Relaxed structures from a DFT study of these cases:
- a 2-atom W cluster on bare TaC(100)
- a single W adatom on bare TaC(100)
- a 3-atom W cluster on bare TaC(100)
- a 4-atom W cluster on bare TaC(100)
- a 5-atom W cluster on bare TaC(100)
- a 6-atom W cluster on bare TaC(100)

They can include metastable forms and reference structures, such as a clean host or a free molecule. Learned potentials proposed many of the starting structures, and made any amorphous part.

A slab (C52Ta52W, net moment 0.5 μB), relaxed in r2SCAN+rVV10 with the first 52 atoms held:
105
Lattice="11.3545 0 0 0 11.3545 0 0 0 25.2" pbc="T T F"
C 0 0 2
Ta 2.184 0.437 2
C 4.367 0.873 2
Ta 6.551 1.31 2
C 8.734 1.747 2
Ta 10.918 2.184 2
C 1.747 2.62 2
Ta 3.93 3.057 2
C 6.114 3.494 2
Ta 8.298 3.93 2
C 10.481 4.367 2
Ta 1.31 4.804 2
C 3.494 5.24 2
Ta 5.677 5.677 2
C 7.861 6.114 2
Ta 10.044 6.551 2
C 0.873 6.987 2
Ta 3.057 7.424 2
C 5.24 7.861 2
Ta 7.424 8.298 2
C 9.608 8.734 2
Ta 0.437 9.171 2
C 2.62 9.608 2
Ta 4.804 10.044 2
C 6.987 10.481 2
Ta 9.171 10.918 2
Ta 0 0 4.227
C 2.184 0.437 4.227
Ta 4.367 0.873 4.227
C 6.551 1.31 4.227
Ta 8.734 1.747 4.227
C 10.918 2.184 4.227
Ta 1.747 2.62 4.227
C 3.93 3.057 4.227
Ta 6.114 3.494 4.227
C 8.298 3.93 4.227
Ta 10.481 4.367 4.227
C 1.31 4.804 4.227
Ta 3.494 5.24 4.227
C 5.677 5.677 4.227
Ta 7.861 6.114 4.227
C 10.044 6.551 4.227
Ta 0.873 6.987 4.227
C 3.057 7.424 4.227
Ta 5.24 7.861 4.227
C 7.424 8.298 4.227
Ta 9.608 8.734 4.227
C 0.437 9.171 4.227
Ta 2.62 9.608 4.227
C 4.804 10.044 4.227
Ta 6.987 10.481 4.227
C 9.171 10.918 4.227
Ta 2.181 0.433 6.397
Ta 6.566 1.339 6.425
Ta 10.889 2.199 6.425
Ta 3.937 3.062 6.394
Ta 1.302 4.799 6.394
Ta 5.706 5.662 6.425
Ta 10.028 6.522 6.425
Ta 3.059 7.428 6.397
Ta 7.429 8.29 6.394
Ta 0.441 9.169 6.397
Ta 4.799 10.047 6.397
Ta 9.165 10.925 6.394
C 11.351 0 6.478
C 4.367 0.876 6.478
C 8.733 1.74 6.492
C 1.743 2.617 6.477
C 6.107 3.494 6.491
Ta 8.297 3.931 6.534
C 10.487 4.367 6.492
C 3.497 5.244 6.476
C 7.861 6.121 6.491
C 0.873 6.985 6.478
C 5.243 7.861 6.478
C 9.611 8.731 6.476
C 2.62 9.608 6.473
C 6.984 10.485 6.477
Ta 4.362 0.859 8.547
Ta 1.756 2.609 8.544
Ta 3.484 5.253 8.544
Ta 0.877 7.002 8.547
Ta 5.226 7.865 8.547
Ta 9.619 8.744 8.544
Ta 2.62 9.608 8.545
Ta 6.975 10.472 8.544
Ta 0.014 11.35 8.547
Ta 8.745 1.7 8.645
Ta 6.066 3.483 8.645
C 8.297 3.93 8.58
Ta 10.528 4.378 8.645
Ta 7.85 6.161 8.645
C 2.18 0.436 8.723
C 6.532 1.288 8.703
C 10.939 2.166 8.703
C 3.93 3.059 8.742
C 1.309 4.803 8.741
C 5.654 5.696 8.703
C 10.062 6.573 8.703
C 3.06 7.425 8.723
C 7.425 8.297 8.741
C 0.437 9.168 8.723
C 4.803 10.048 8.723
C 9.169 10.919 8.741
W 8.295 3.933 10.458

A slab (C52Ta52W), relaxed in RPBE with the first 52 atoms held:
105
Lattice="11.3545 0 0 0 11.3545 0 0 0 25.2" pbc="T T F"
C 0 0 2
Ta 2.184 0.437 2
C 4.367 0.873 2
Ta 6.551 1.31 2
C 8.734 1.747 2
Ta 10.918 2.184 2
C 1.747 2.62 2
Ta 3.93 3.057 2
C 6.114 3.494 2
Ta 8.298 3.93 2
C 10.481 4.367 2
Ta 1.31 4.804 2
C 3.494 5.24 2
Ta 5.677 5.677 2
C 7.861 6.114 2
Ta 10.044 6.551 2
C 0.873 6.987 2
Ta 3.057 7.424 2
C 5.24 7.861 2
Ta 7.424 8.298 2
C 9.608 8.734 2
Ta 0.437 9.171 2
C 2.62 9.608 2
Ta 4.804 10.044 2
C 6.987 10.481 2
Ta 9.171 10.918 2
Ta 0 0 4.227
C 2.184 0.437 4.227
Ta 4.367 0.873 4.227
C 6.551 1.31 4.227
Ta 8.734 1.747 4.227
C 10.918 2.184 4.227
Ta 1.747 2.62 4.227
C 3.93 3.057 4.227
Ta 6.114 3.494 4.227
C 8.298 3.93 4.227
Ta 10.481 4.367 4.227
C 1.31 4.804 4.227
Ta 3.494 5.24 4.227
C 5.677 5.677 4.227
Ta 7.861 6.114 4.227
C 10.044 6.551 4.227
Ta 0.873 6.987 4.227
C 3.057 7.424 4.227
Ta 5.24 7.861 4.227
C 7.424 8.298 4.227
Ta 9.608 8.734 4.227
C 0.437 9.171 4.227
Ta 2.62 9.608 4.227
C 4.804 10.044 4.227
Ta 6.987 10.481 4.227
C 9.171 10.918 4.227
Ta 2.183 0.434 6.43
Ta 3.938 3.06 6.427
Ta 1.303 4.8 6.426
Ta 3.057 7.427 6.43
Ta 7.428 8.29 6.426
Ta 0.44 9.17 6.43
Ta 4.801 10.044 6.43
Ta 9.168 10.925 6.426
C 0 0.001 6.504
C 4.369 0.874 6.504
Ta 6.567 1.335 6.462
C 8.736 1.741 6.52
Ta 10.893 2.199 6.462
C 1.745 2.619 6.503
C 6.109 3.492 6.52
C 10.487 4.368 6.52
C 3.496 5.242 6.503
Ta 5.703 5.661 6.463
C 7.86 6.119 6.52
Ta 10.028 6.526 6.463
C 0.872 6.987 6.504
C 5.241 7.859 6.504
C 9.61 8.732 6.503
C 2.62 9.607 6.498
C 6.986 10.483 6.503
Ta 8.298 3.93 6.565
Ta 4.362 0.859 8.602
Ta 1.756 2.608 8.599
C 8.298 3.93 8.636
Ta 3.485 5.252 8.599
Ta 0.879 7.001 8.602
Ta 5.227 7.866 8.602
Ta 9.62 8.743 8.599
Ta 2.62 9.607 8.6
Ta 6.976 10.472 8.599
Ta 0.015 11.349 8.602
Ta 8.745 1.698 8.703
Ta 6.066 3.483 8.703
Ta 10.53 4.377 8.703
Ta 7.851 6.162 8.703
C 2.18 0.436 8.793
C 6.533 1.287 8.772
C 10.941 2.165 8.772
C 3.929 3.058 8.813
C 1.312 4.802 8.813
C 5.655 5.695 8.772
C 10.063 6.573 8.772
C 3.061 7.425 8.793
C 7.426 8.299 8.812
C 0.438 9.167 8.793
C 4.803 10.048 8.793
C 9.17 10.916 8.812
W 8.296 3.932 10.536

A slab (C52Ta52W), relaxed in PBEsol with the first 52 atoms held:
105
Lattice="11.3545 0 0 0 11.3545 0 0 0 25.2" pbc="T T F"
C 0 0 2
Ta 2.184 0.437 2
C 4.367 0.873 2
Ta 6.551 1.31 2
C 8.734 1.747 2
Ta 10.918 2.184 2
C 1.747 2.62 2
Ta 3.93 3.057 2
C 6.114 3.494 2
Ta 8.298 3.93 2
C 10.481 4.367 2
Ta 1.31 4.804 2
C 3.494 5.24 2
Ta 5.677 5.677 2
C 7.861 6.114 2
Ta 10.044 6.551 2
C 0.873 6.987 2
Ta 3.057 7.424 2
C 5.24 7.861 2
Ta 7.424 8.298 2
C 9.608 8.734 2
Ta 0.437 9.171 2
C 2.62 9.608 2
Ta 4.804 10.044 2
C 6.987 10.481 2
Ta 9.171 10.918 2
Ta 0 0 4.227
C 2.184 0.437 4.227
Ta 4.367 0.873 4.227
C 6.551 1.31 4.227
Ta 8.734 1.747 4.227
C 10.918 2.184 4.227
Ta 1.747 2.62 4.227
C 3.93 3.057 4.227
Ta 6.114 3.494 4.227
C 8.298 3.93 4.227
Ta 10.481 4.367 4.227
C 1.31 4.804 4.227
Ta 3.494 5.24 4.227
C 5.677 5.677 4.227
Ta 7.861 6.114 4.227
C 10.044 6.551 4.227
Ta 0.873 6.987 4.227
C 3.057 7.424 4.227
Ta 5.24 7.861 4.227
C 7.424 8.298 4.227
Ta 9.608 8.734 4.227
C 0.437 9.171 4.227
Ta 2.62 9.608 4.227
C 4.804 10.044 4.227
Ta 6.987 10.481 4.227
C 9.171 10.918 4.227
Ta 2.184 0.432 6.389
Ta 6.566 1.337 6.419
Ta 10.891 2.199 6.419
Ta 3.937 3.061 6.388
Ta 1.303 4.799 6.387
Ta 5.704 5.662 6.419
Ta 10.028 6.524 6.419
Ta 3.057 7.428 6.389
Ta 7.428 8.291 6.387
Ta 0.441 9.171 6.389
Ta 4.8 10.044 6.389
Ta 9.166 10.925 6.387
C 11.353 0.001 6.46
C 4.368 0.875 6.46
C 8.735 1.74 6.472
C 1.743 2.617 6.459
C 6.106 3.493 6.472
Ta 8.297 3.93 6.494
C 10.488 4.368 6.472
C 3.497 5.244 6.459
C 7.86 6.121 6.472
C 0.872 6.986 6.46
C 5.242 7.859 6.46
C 9.611 8.73 6.459
C 2.62 9.608 6.455
C 6.984 10.485 6.459
Ta 4.364 0.86 8.524
Ta 1.756 2.609 8.521
C 8.298 3.93 8.543
Ta 3.484 5.252 8.521
Ta 0.877 7.001 8.524
Ta 5.227 7.864 8.524
Ta 9.619 8.744 8.521
Ta 2.62 9.608 8.522
Ta 6.976 10.472 8.521
Ta 0.014 11.351 8.524
Ta 8.744 1.702 8.614
Ta 6.069 3.484 8.614
Ta 10.526 4.377 8.614
Ta 7.851 6.159 8.614
C 2.18 0.436 8.7
C 6.532 1.287 8.682
C 10.941 2.165 8.682
C 3.931 3.058 8.718
C 1.309 4.802 8.718
C 5.654 5.696 8.682
C 10.063 6.574 8.682
C 3.061 7.425 8.7
C 7.426 8.296 8.718
C 0.438 9.167 8.7
C 4.803 10.048 8.7
C 9.169 10.919 8.718
W 8.296 3.932 10.412

A slab (C52Ta52W2), relaxed in r2SCAN+rVV10 with the first 52 atoms held:
106
Lattice="11.3545 0 0 0 11.3545 0 0 0 25.2" pbc="T T F"
C 0 0 2
Ta 2.184 0.437 2
C 4.367 0.873 2
Ta 6.551 1.31 2
C 8.734 1.747 2
Ta 10.918 2.184 2
C 1.747 2.62 2
Ta 3.93 3.057 2
C 6.114 3.494 2
Ta 8.298 3.93 2
C 10.481 4.367 2
Ta 1.31 4.804 2
C 3.494 5.24 2
Ta 5.677 5.677 2
C 7.861 6.114 2
Ta 10.044 6.551 2
C 0.873 6.987 2
Ta 3.057 7.424 2
C 5.24 7.861 2
Ta 7.424 8.298 2
C 9.608 8.734 2
Ta 0.437 9.171 2
C 2.62 9.608 2
Ta 4.804 10.044 2
C 6.987 10.481 2
Ta 9.171 10.918 2
Ta 0 0 4.227
C 2.184 0.437 4.227
Ta 4.367 0.873 4.227
C 6.551 1.31 4.227
Ta 8.734 1.747 4.227
C 10.918 2.184 4.227
Ta 1.747 2.62 4.227
C 3.93 3.057 4.227
Ta 6.114 3.494 4.227
C 8.298 3.93 4.227
Ta 10.481 4.367 4.227
C 1.31 4.804 4.227
Ta 3.494 5.24 4.227
C 5.677 5.677 4.227
Ta 7.861 6.114 4.227
C 10.044 6.551 4.227
Ta 0.873 6.987 4.227
C 3.057 7.424 4.227
Ta 5.24 7.861 4.227
C 7.424 8.298 4.227
Ta 9.608 8.734 4.227
C 0.437 9.171 4.227
Ta 2.62 9.608 4.227
C 4.804 10.044 4.227
Ta 6.987 10.481 4.227
C 9.171 10.918 4.227
Ta 2.175 0.416 6.41
Ta 6.546 1.324 6.389
Ta 10.918 2.184 6.403
Ta 3.934 3.043 6.389
Ta 8.306 3.951 6.41
Ta 1.29 4.813 6.4
Ta 5.695 5.675 6.394
Ta 3.034 7.434 6.402
Ta 7.447 8.288 6.402
Ta 4.786 10.046 6.394
Ta 9.191 10.908 6.4
C 0 -0.001 6.492
C 4.364 0.87 6.472
C 8.733 1.752 6.475
C 1.748 2.615 6.475
C 6.117 3.497 6.472
C 10.48 4.368 6.493
C 3.497 5.235 6.471
C 7.864 6.119 6.492
C 0.88 6.978 6.473
C 5.24 7.86 6.472
C 9.601 8.743 6.474
C 2.617 9.603 6.491
C 6.984 10.486 6.471
Ta 10.059 6.578 6.563
Ta 0.422 9.143 6.563
Ta 4.364 0.884 8.543
Ta 8.71 1.741 8.544
Ta 1.771 2.626 8.544
Ta 6.117 3.482 8.543
Ta 3.53 5.222 8.537
Ta 5.24 7.861 8.539
Ta 6.951 10.499 8.537
Ta 11.351 0.07 8.592
Ta 10.485 4.296 8.593
Ta 7.803 6.097 8.594
Ta 2.677 9.625 8.593
C 2.184 0.425 8.739
C 6.546 1.321 8.714
C 10.918 2.183 8.75
C 3.935 3.046 8.714
C 8.297 3.941 8.739
C 1.344 4.77 8.719
C 5.679 5.677 8.727
C 10.05 6.562 8.678
Ta 0.984 6.904 8.673
C 3.091 7.398 8.715
C 7.39 8.323 8.715
Ta 9.497 8.817 8.673
C 0.431 9.159 8.68
C 4.801 10.044 8.727
C 9.137 10.951 8.718
W 10.252 6.904 10.603
W 0.226 8.811 10.604

A slab (C52Ta52W2), relaxed in RPBE with the first 52 atoms held:
106
Lattice="11.3545 0 0 0 11.3545 0 0 0 25.2" pbc="T T F"
C 0 0 2
Ta 2.184 0.437 2
C 4.367 0.873 2
Ta 6.551 1.31 2
C 8.734 1.747 2
Ta 10.918 2.184 2
C 1.747 2.62 2
Ta 3.93 3.057 2
C 6.114 3.494 2
Ta 8.298 3.93 2
C 10.481 4.367 2
Ta 1.31 4.804 2
C 3.494 5.24 2
Ta 5.677 5.677 2
C 7.861 6.114 2
Ta 10.044 6.551 2
C 0.873 6.987 2
Ta 3.057 7.424 2
C 5.24 7.861 2
Ta 7.424 8.298 2
C 9.608 8.734 2
Ta 0.437 9.171 2
C 2.62 9.608 2
Ta 4.804 10.044 2
C 6.987 10.481 2
Ta 9.171 10.918 2
Ta 0 0 4.227
C 2.184 0.437 4.227
Ta 4.367 0.873 4.227
C 6.551 1.31 4.227
Ta 8.734 1.747 4.227
C 10.918 2.184 4.227
Ta 1.747 2.62 4.227
C 3.93 3.057 4.227
Ta 6.114 3.494 4.227
C 8.298 3.93 4.227
Ta 10.481 4.367 4.227
C 1.31 4.804 4.227
Ta 3.494 5.24 4.227
C 5.677 5.677 4.227
Ta 7.861 6.114 4.227
C 10.044 6.551 4.227
Ta 0.873 6.987 4.227
C 3.057 7.424 4.227
Ta 5.24 7.861 4.227
C 7.424 8.298 4.227
Ta 9.608 8.734 4.227
C 0.437 9.171 4.227
Ta 2.62 9.608 4.227
C 4.804 10.044 4.227
Ta 6.987 10.481 4.227
C 9.171 10.918 4.227
Ta 2.174 0.417 6.443
Ta 6.546 1.322 6.421
Ta 10.918 2.183 6.436
Ta 3.935 3.046 6.422
Ta 8.307 3.95 6.443
Ta 1.293 4.814 6.433
Ta 5.693 5.675 6.427
Ta 3.036 7.432 6.435
Ta 7.445 8.289 6.435
Ta 4.788 10.047 6.427
Ta 9.188 10.908 6.433
C 11.353 -0.001 6.519
C 4.363 0.871 6.497
C 8.732 1.751 6.5
C 1.749 2.616 6.5
C 6.118 3.497 6.497
C 10.483 4.368 6.519
C 3.498 5.236 6.498
C 7.864 6.119 6.52
C 0.879 6.982 6.507
C 5.24 7.861 6.499
C 9.602 8.74 6.507
C 2.617 9.603 6.519
C 6.983 10.485 6.498
Ta 10.059 6.574 6.598
Ta 0.422 9.147 6.598
Ta 11.352 0.07 8.646
Ta 4.365 0.884 8.598
Ta 8.712 1.743 8.598
Ta 1.769 2.624 8.598
Ta 6.116 3.484 8.598
Ta 10.484 4.297 8.647
Ta 3.527 5.222 8.592
Ta 7.802 6.097 8.648
Ta 5.24 7.861 8.593
Ta 2.679 9.626 8.647
Ta 6.954 10.499 8.592
C 10.048 6.562 8.749
Ta 0.979 6.908 8.733
Ta 9.503 8.814 8.733
C 0.433 9.159 8.75
C 2.184 0.425 8.811
C 6.546 1.321 8.783
C 10.918 2.183 8.815
C 3.935 3.046 8.783
C 8.297 3.942 8.81
C 1.34 4.771 8.787
C 5.677 5.677 8.796
C 3.089 7.401 8.787
C 7.392 8.32 8.787
C 4.805 10.044 8.796
C 9.141 10.951 8.787
W 10.25 6.892 10.7
W 0.229 8.826 10.701

A slab (C52Ta52W2), relaxed in PBEsol with the first 52 atoms held:
106
Lattice="11.3545 0 0 0 11.3545 0 0 0 25.2" pbc="T T F"
C 0 0 2
Ta 2.184 0.437 2
C 4.367 0.873 2
Ta 6.551 1.31 2
C 8.734 1.747 2
Ta 10.918 2.184 2
C 1.747 2.62 2
Ta 3.93 3.057 2
C 6.114 3.494 2
Ta 8.298 3.93 2
C 10.481 4.367 2
Ta 1.31 4.804 2
C 3.494 5.24 2
Ta 5.677 5.677 2
C 7.861 6.114 2
Ta 10.044 6.551 2
C 0.873 6.987 2
Ta 3.057 7.424 2
C 5.24 7.861 2
Ta 7.424 8.298 2
C 9.608 8.734 2
Ta 0.437 9.171 2
C 2.62 9.608 2
Ta 4.804 10.044 2
C 6.987 10.481 2
Ta 9.171 10.918 2
Ta 0 0 4.227
C 2.184 0.437 4.227
Ta 4.367 0.873 4.227
C 6.551 1.31 4.227
Ta 8.734 1.747 4.227
C 10.918 2.184 4.227
Ta 1.747 2.62 4.227
C 3.93 3.057 4.227
Ta 6.114 3.494 4.227
C 8.298 3.93 4.227
Ta 10.481 4.367 4.227
C 1.31 4.804 4.227
Ta 3.494 5.24 4.227
C 5.677 5.677 4.227
Ta 7.861 6.114 4.227
C 10.044 6.551 4.227
Ta 0.873 6.987 4.227
C 3.057 7.424 4.227
Ta 5.24 7.861 4.227
C 7.424 8.298 4.227
Ta 9.608 8.734 4.227
C 0.437 9.171 4.227
Ta 2.62 9.608 4.227
C 4.804 10.044 4.227
Ta 6.987 10.481 4.227
C 9.171 10.918 4.227
Ta 2.177 0.42 6.399
Ta 6.546 1.321 6.382
Ta 10.918 2.184 6.393
Ta 3.935 3.046 6.382
Ta 8.304 3.947 6.399
Ta 1.294 4.811 6.393
Ta 5.693 5.676 6.386
Ta 3.038 7.431 6.394
Ta 7.443 8.29 6.394
Ta 4.788 10.045 6.387
Ta 9.187 10.91 6.393
C 0 0 6.471
C 4.365 0.87 6.455
C 8.733 1.752 6.456
C 1.748 2.615 6.456
C 6.116 3.497 6.455
C 10.481 4.367 6.471
C 3.497 5.236 6.454
C 7.862 6.117 6.472
Ta 10.059 6.577 6.523
C 0.882 6.978 6.456
C 5.24 7.861 6.456
C 9.599 8.743 6.456
Ta 0.422 9.145 6.523
C 2.619 9.604 6.472
C 6.984 10.485 6.455
Ta 4.365 0.883 8.52
Ta 8.713 1.743 8.52
Ta 1.768 2.624 8.52
Ta 6.116 3.484 8.52
Ta 3.526 5.223 8.516
Ta 5.24 7.861 8.517
Ta 6.955 10.498 8.516
Ta 11.35 0.068 8.561
Ta 10.486 4.299 8.561
Ta 7.804 6.098 8.562
C 10.05 6.563 8.649
Ta 0.981 6.907 8.635
Ta 9.501 8.814 8.635
C 0.431 9.158 8.649
Ta 2.677 9.623 8.562
C 2.183 0.423 8.718
C 6.547 1.321 8.693
C 10.918 2.183 8.72
C 3.934 3.046 8.693
C 8.298 3.943 8.718
C 1.34 4.771 8.696
C 5.679 5.678 8.704
C 3.088 7.401 8.698
C 7.393 8.32 8.698
C 4.802 10.044 8.704
C 9.141 10.95 8.696
W 10.265 6.897 10.567
W 0.215 8.824 10.567

A slab (C52Ta52W3, net moment 0.1 μB), relaxed in r2SCAN+rVV10 with the first 52 atoms held:
107
Lattice="11.3545 0 0 0 11.3545 0 0 0 25.2" pbc="T T F"
C 0 0 2
Ta 2.184 0.437 2
C 4.367 0.873 2
Ta 6.551 1.31 2
C 8.734 1.747 2
Ta 10.918 2.184 2
C 1.747 2.62 2
Ta 3.93 3.057 2
C 6.114 3.494 2
Ta 8.298 3.93 2
C 10.481 4.367 2
Ta 1.31 4.804 2
C 3.494 5.24 2
Ta 5.677 5.677 2
C 7.861 6.114 2
Ta 10.044 6.551 2
C 0.873 6.987 2
Ta 3.057 7.424 2
C 5.24 7.861 2
Ta 7.424 8.298 2
C 9.608 8.734 2
Ta 0.437 9.171 2
C 2.62 9.608 2
Ta 4.804 10.044 2
C 6.987 10.481 2
Ta 9.171 10.918 2
Ta 0 0 4.227
C 2.184 0.437 4.227
Ta 4.367 0.873 4.227
C 6.551 1.31 4.227
Ta 8.734 1.747 4.227
C 10.918 2.184 4.227
Ta 1.747 2.62 4.227
C 3.93 3.057 4.227
Ta 6.114 3.494 4.227
C 8.298 3.93 4.227
Ta 10.481 4.367 4.227
C 1.31 4.804 4.227
Ta 3.494 5.24 4.227
C 5.677 5.677 4.227
Ta 7.861 6.114 4.227
C 10.044 6.551 4.227
Ta 0.873 6.987 4.227
C 3.057 7.424 4.227
Ta 5.24 7.861 4.227
C 7.424 8.298 4.227
Ta 9.608 8.734 4.227
C 0.437 9.171 4.227
Ta 2.62 9.608 4.227
C 4.804 10.044 4.227
Ta 6.987 10.481 4.227
C 9.171 10.918 4.227
Ta 2.192 0.438 6.388
Ta 6.547 1.325 6.4
Ta 10.914 2.203 6.395
Ta 3.932 3.06 6.405
C 10.481 4.356 6.441
Ta 5.684 5.67 6.405
Ta 3.039 7.42 6.4
Ta 7.447 8.287 6.4
Ta 0.428 9.142 6.401
Ta 4.809 10.062 6.387
Ta 9.165 10.915 6.396
C 4.367 0.88 6.468
C 8.731 1.744 6.476
C 1.749 2.617 6.479
C 6.106 3.499 6.495
Ta 8.291 3.959 6.527
Ta 1.301 4.834 6.526
C 3.498 5.245 6.489
C 7.852 6.124 6.479
Ta 10.052 6.522 6.51
C 0.88 6.991 6.478
C 5.242 7.867 6.462
C 9.611 8.733 6.478
C 2.62 9.607 6.462
C 6.988 10.485 6.465
C 0.002 11.352 6.461
Ta 0.01 0.006 8.527
Ta 4.375 0.871 8.541
Ta 5.218 7.89 8.53
Ta 2.626 9.634 8.532
Ta 6.971 10.484 8.535
Ta 8.73 1.68 8.569
Ta 1.78 2.567 8.567
Ta 6.065 3.47 8.588
Ta 10.508 4.21 8.643
Ta 3.547 5.256 8.578
C 10.037 6.583 8.593
Ta 9.596 8.82 8.572
C 2.19 0.431 8.712
C 6.542 1.314 8.72
C 10.931 2.118 8.673
C 3.926 3.056 8.736
C 8.292 3.943 8.699
C 1.304 4.809 8.699
C 5.65 5.698 8.725
Ta 7.749 6.16 8.666
Ta 0.96 7.056 8.672
C 3.079 7.454 8.71
C 7.412 8.316 8.716
C 0.454 9.177 8.714
C 4.809 10.057 8.701
C 9.168 10.925 8.731
W 10.084 6.331 10.546
W 8.731 4.327 10.621
W 0.747 5 10.622

A slab (C52Ta52W3), relaxed in r2SCAN+rVV10 with the first 52 atoms held:
107
Lattice="11.3545 0 0 0 11.3545 0 0 0 25.2" pbc="T T F"
C 0 0 2
Ta 2.184 0.437 2
C 4.367 0.873 2
Ta 6.551 1.31 2
C 8.734 1.747 2
Ta 10.918 2.184 2
C 1.747 2.62 2
Ta 3.93 3.057 2
C 6.114 3.494 2
Ta 8.298 3.93 2
C 10.481 4.367 2
Ta 1.31 4.804 2
C 3.494 5.24 2
Ta 5.677 5.677 2
C 7.861 6.114 2
Ta 10.044 6.551 2
C 0.873 6.987 2
Ta 3.057 7.424 2
C 5.24 7.861 2
Ta 7.424 8.298 2
C 9.608 8.734 2
Ta 0.437 9.171 2
C 2.62 9.608 2
Ta 4.804 10.044 2
C 6.987 10.481 2
Ta 9.171 10.918 2
Ta 0 0 4.227
C 2.184 0.437 4.227
Ta 4.367 0.873 4.227
C 6.551 1.31 4.227
Ta 8.734 1.747 4.227
C 10.918 2.184 4.227
Ta 1.747 2.62 4.227
C 3.93 3.057 4.227
Ta 6.114 3.494 4.227
C 8.298 3.93 4.227
Ta 10.481 4.367 4.227
C 1.31 4.804 4.227
Ta 3.494 5.24 4.227
C 5.677 5.677 4.227
Ta 7.861 6.114 4.227
C 10.044 6.551 4.227
Ta 0.873 6.987 4.227
C 3.057 7.424 4.227
Ta 5.24 7.861 4.227
C 7.424 8.298 4.227
Ta 9.608 8.734 4.227
C 0.437 9.171 4.227
Ta 2.62 9.608 4.227
C 4.804 10.044 4.227
Ta 6.987 10.481 4.227
C 9.171 10.918 4.227
Ta 2.174 0.438 6.404
Ta 6.538 1.316 6.387
Ta 10.923 2.187 6.404
Ta 3.91 3.057 6.403
Ta 8.309 3.953 6.401
Ta 5.681 5.675 6.392
C 0.884 6.987 6.446
Ta 3.04 7.417 6.393
Ta 7.452 8.288 6.396
Ta 4.796 10.047 6.39
Ta 9.181 10.903 6.398
C 11.349 0.004 6.498
C 4.361 0.874 6.47
C 8.727 1.748 6.467
C 1.741 2.61 6.501
C 6.107 3.495 6.471
C 10.473 4.359 6.483
Ta 1.282 4.793 6.542
C 3.497 5.238 6.483
C 7.861 6.116 6.485
Ta 10.069 6.558 6.523
C 5.242 7.862 6.468
C 9.605 8.74 6.483
Ta 0.413 9.164 6.543
C 2.624 9.61 6.483
C 6.987 10.481 6.466
Ta 4.369 0.88 8.543
Ta 8.701 1.726 8.536
Ta 6.108 3.473 8.54
Ta 5.237 7.875 8.535
Ta 6.958 10.488 8.534
Ta 11.341 0.05 8.593
Ta 1.772 2.571 8.601
Ta 3.562 5.234 8.579
Ta 7.776 6.101 8.584
C 10.017 6.545 8.599
Ta 2.676 9.641 8.576
C 6.538 1.316 8.712
C 10.895 2.154 8.737
C 3.927 3.048 8.735
C 8.278 3.919 8.728
Ta 10.436 4.256 8.677
C 1.296 4.799 8.704
C 5.671 5.675 8.744
Ta 1.031 7.012 8.65
C 3.123 7.435 8.682
C 7.418 8.313 8.724
Ta 9.539 8.821 8.684
C 0.433 9.16 8.705
C 4.81 10.049 8.727
C 9.141 10.94 8.717
C 2.183 0.432 8.75
W 10.27 6.593 10.549
W 0.913 5.216 10.622
W 0.236 8.626 10.624

A slab (C52Ta52W3), relaxed in RPBE with the first 52 atoms held:
107
Lattice="11.3545 0 0 0 11.3545 0 0 0 25.2" pbc="T T F"
C 0 0 2
Ta 2.184 0.437 2
C 4.367 0.873 2
Ta 6.551 1.31 2
C 8.734 1.747 2
Ta 10.918 2.184 2
C 1.747 2.62 2
Ta 3.93 3.057 2
C 6.114 3.494 2
Ta 8.298 3.93 2
C 10.481 4.367 2
Ta 1.31 4.804 2
C 3.494 5.24 2
Ta 5.677 5.677 2
C 7.861 6.114 2
Ta 10.044 6.551 2
C 0.873 6.987 2
Ta 3.057 7.424 2
C 5.24 7.861 2
Ta 7.424 8.298 2
C 9.608 8.734 2
Ta 0.437 9.171 2
C 2.62 9.608 2
Ta 4.804 10.044 2
C 6.987 10.481 2
Ta 9.171 10.918 2
Ta 0 0 4.227
C 2.184 0.437 4.227
Ta 4.367 0.873 4.227
C 6.551 1.31 4.227
Ta 8.734 1.747 4.227
C 10.918 2.184 4.227
Ta 1.747 2.62 4.227
C 3.93 3.057 4.227
Ta 6.114 3.494 4.227
C 8.298 3.93 4.227
Ta 10.481 4.367 4.227
C 1.31 4.804 4.227
Ta 3.494 5.24 4.227
C 5.677 5.677 4.227
Ta 7.861 6.114 4.227
C 10.044 6.551 4.227
Ta 0.873 6.987 4.227
C 3.057 7.424 4.227
Ta 5.24 7.861 4.227
C 7.424 8.298 4.227
Ta 9.608 8.734 4.227
C 0.437 9.171 4.227
Ta 2.62 9.608 4.227
C 4.804 10.044 4.227
Ta 6.987 10.481 4.227
C 9.171 10.918 4.227
Ta 2.175 0.436 6.439
Ta 6.539 1.315 6.42
Ta 10.921 2.187 6.438
Ta 3.912 3.056 6.438
Ta 8.307 3.95 6.433
Ta 5.68 5.675 6.428
Ta 3.042 7.417 6.426
Ta 7.45 8.291 6.428
Ta 4.798 10.047 6.424
Ta 9.18 10.906 6.431
C 11.349 0.004 6.527
C 4.361 0.874 6.497
C 8.728 1.748 6.494
C 1.741 2.611 6.53
C 6.107 3.495 6.497
C 10.474 4.36 6.515
C 3.496 5.238 6.511
C 7.861 6.116 6.514
C 0.883 6.986 6.48
C 5.243 7.862 6.495
C 9.606 8.739 6.516
C 2.623 9.609 6.512
C 6.987 10.482 6.493
Ta 1.286 4.795 6.576
Ta 10.066 6.556 6.558
Ta 0.418 9.164 6.576
Ta 11.341 0.047 8.65
Ta 4.368 0.878 8.6
Ta 8.703 1.73 8.591
Ta 6.106 3.476 8.595
Ta 3.56 5.235 8.637
Ta 7.779 6.102 8.637
Ta 5.24 7.874 8.589
Ta 2.677 9.637 8.633
Ta 6.961 10.489 8.59
Ta 1.769 2.57 8.658
Ta 10.434 4.262 8.734
C 10.026 6.548 8.672
Ta 1.018 7.01 8.705
Ta 9.539 8.817 8.741
C 2.183 0.43 8.823
C 6.539 1.316 8.783
C 10.896 2.155 8.807
C 3.927 3.048 8.809
C 8.277 3.921 8.8
C 1.298 4.798 8.771
C 5.671 5.676 8.816
C 3.12 7.434 8.75
C 7.418 8.311 8.797
C 0.434 9.162 8.771
C 4.812 10.048 8.799
C 9.143 10.942 8.786
W 10.277 6.595 10.649
W 0.932 5.193 10.717
W 0.246 8.655 10.718
